Relaxed point defects in HfZr4N (C2/c)

Each is one defect in a periodic cell, named by the atoms that it adds and removes. Nearby atoms may have rearranged, and its site needn't be the most stable one. Unless it was free, the lattice is the bulk crystal's, which may come from another functional.

Cu in place of one Hf atom (CuHf7N8Zr32), relaxed in PBEsol:
48
Lattice="2.9002 5.6336 -7.6163 2.9002 -5.6336 -7.6163 -4.9861 0 -15.2153" pbc="T T T"
Hf 0.094 -0.853 -28.542
N -0.629 -0.001 -26.647
Zr 1.085 -0.874 -25.513
Zr -0.88 3.786 -23.227
Zr -0.928 -1.824 -23.15
N -2.063 0.045 -22.806
N -2.082 5.632 -22.821
Zr 2.075 -0.957 -22.455
Zr -0.388 0.866 -21.674
Cu -2.806 -1.032 -20.925
Zr 0.153 -1.937 -20.177
Zr 0.154 3.673 -20.159
Zr -2.351 -3.779 -19.456
Zr 3.101 -0.957 -19.414
Zr -2.33 1.823 -19.421
N 1.87 -2.798 -19.034
Zr 0.672 0.971 -18.619
Zr -1.828 -0.856 -17.98
Hf 1.137 -1.97 -17.139
Hf -4.258 0.86 -17.082
Hf 1.138 3.664 -17.114
Zr -1.316 -3.676 -16.374
Zr 4.09 -0.874 -16.355
Zr -1.311 1.966 -16.355
Zr 1.621 0.987 -15.588
N 0.4 -2.814 -15.233
N 0.405 2.836 -15.218
Zr -0.788 -0.955 -14.853
Zr 2.121 -1.961 -14.094
Zr -3.252 0.85 -14.061
Zr 2.123 3.696 -14.076
Hf -0.313 -3.646 -13.318
Hf -0.313 2 -13.318
Zr 2.627 0.85 -12.575
Zr 0.163 -0.955 -11.783
N -1.025 -2.814 -11.403
Zr 3.204 3.81 -11.103
Zr 3.154 -1.847 -11.025
Zr -2.246 0.987 -11.048
Zr 0.691 -3.676 -10.262
Zr 0.686 1.966 -10.281
Hf 3.633 0.859 -9.554
Zr 1.202 -0.856 -8.656
Zr -1.297 0.97 -8.017
Zr 1.726 -3.779 -7.18
Zr 1.703 1.824 -7.216
Zr -0.238 0.866 -4.961
N 1.437 0.046 -3.83

Cu in place of one Zr atom (CuHf8N8Zr31), relaxed in PBEsol:
48
Lattice="2.9002 5.6336 -7.6163 2.9002 -5.6336 -7.6163 -4.9861 0 -15.2153" pbc="T T T"
N -0.627 -0.01 -26.655
Zr 1.084 -0.875 -25.521
Hf -1.354 0.809 -24.74
Zr -0.898 -1.876 -23.209
Zr -0.93 3.781 -23.241
Zr 2.111 -0.956 -22.45
Zr -0.38 0.887 -21.724
Hf -2.8 -0.848 -20.922
Zr 0.136 3.708 -20.178
Zr 0.181 -1.915 -20.126
Zr -2.335 -3.788 -19.434
Zr -2.347 1.847 -19.403
Zr 3.112 -0.902 -19.341
N 1.913 -2.768 -18.975
N 1.844 2.818 -19.04
Zr 0.605 0.986 -18.669
Zr -1.855 -0.874 -17.861
Hf 1.188 -1.941 -17.076
Hf 1.128 3.633 -17.124
Zr -1.295 -3.67 -16.373
Cu 4.09 -0.916 -16.368
Zr -1.318 1.947 -16.338
Zr 1.603 0.946 -15.614
N 0.418 -2.829 -15.226
N 0.409 2.813 -15.211
Zr -0.751 -0.953 -14.84
Zr 2.133 -1.906 -14.144
Zr -3.268 0.895 -14.07
Zr 2.124 3.688 -14.084
Hf 5.053 -0.827 -13.361
Hf -0.314 -3.644 -13.324
Hf -0.293 2.019 -13.281
Zr 2.622 0.876 -12.532
Zr 0.153 -0.967 -11.786
Zr 3.138 -1.869 -11.066
Zr -2.213 1.002 -11.017
Zr 3.156 3.793 -11.039
Zr 0.635 -3.732 -10.314
Zr 0.71 1.962 -10.213
Zr 1.198 -0.905 -8.757
Zr -1.302 0.953 -8.005
N 2.869 5.592 -7.66
N 2.899 -0.019 -7.617
Zr 1.695 1.823 -7.264
Zr 1.656 -3.862 -7.248
Zr -0.246 0.89 -4.973
N 1.44 0.007 -3.818
Hf 0.65 0.809 -1.913

Cu in place of one N atom (CuHf8N7Zr32), relaxed in PBEsol:
48
Lattice="2.9002 5.6336 -7.6163 2.9002 -5.6336 -7.6163 -4.9861 0 -15.2153" pbc="T T T"
N -0.616 -0.05 -26.66
Zr 1.078 -0.963 -25.514
Hf -1.294 0.813 -24.756
Zr -0.845 3.725 -23.268
Zr -0.979 -1.943 -23.163
N -2.061 0.001 -22.859
Zr 2.021 -1 -22.494
Cu -2.113 -5.164 -22.421
Zr -0.382 0.891 -21.734
Zr 0.126 3.693 -20.153
Zr 0.175 -1.917 -20.125
Zr -2.276 -3.903 -19.608
Zr 3.094 -0.917 -19.373
Zr -2.267 1.793 -19.372
N 1.915 -2.769 -18.985
Zr 0.668 0.959 -18.646
Zr -1.793 -0.948 -17.939
Hf -4.2 0.835 -17.218
Hf 1.174 -1.965 -17.105
Hf 1.151 3.64 -17.119
Zr -1.283 -3.711 -16.421
Zr 4.071 -0.913 -16.349
Zr -1.298 1.883 -16.343
Zr 1.583 0.962 -15.62
N 0.396 -2.847 -15.239
N 0.391 2.81 -15.212
Zr -0.798 -1.02 -14.894
Zr 2.076 -1.949 -14.075
Zr 2.002 3.828 -14.069
Zr -2.844 0.944 -13.867
Hf -0.337 -3.689 -13.339
Hf -0.236 2.02 -13.252
Hf 4.986 -1.2 -13.184
Zr 2.671 0.827 -12.568
Zr 0.11 -0.949 -11.852
N -1.052 -2.814 -11.44
Zr 3.171 3.756 -11.077
Zr 3.118 -1.884 -10.987
Zr -2.165 0.999 -10.981
Zr 0.662 -3.709 -10.346
Zr 0.752 1.97 -10.289
Zr 1.175 -0.78 -8.79
Zr -1.295 0.967 -7.993
Zr 1.272 -3.371 -7.32
Zr 1.711 1.857 -7.308
Hf 2.156 -0.818 -5.761
Zr -0.228 0.941 -4.939
N 1.463 -0.05 -3.85
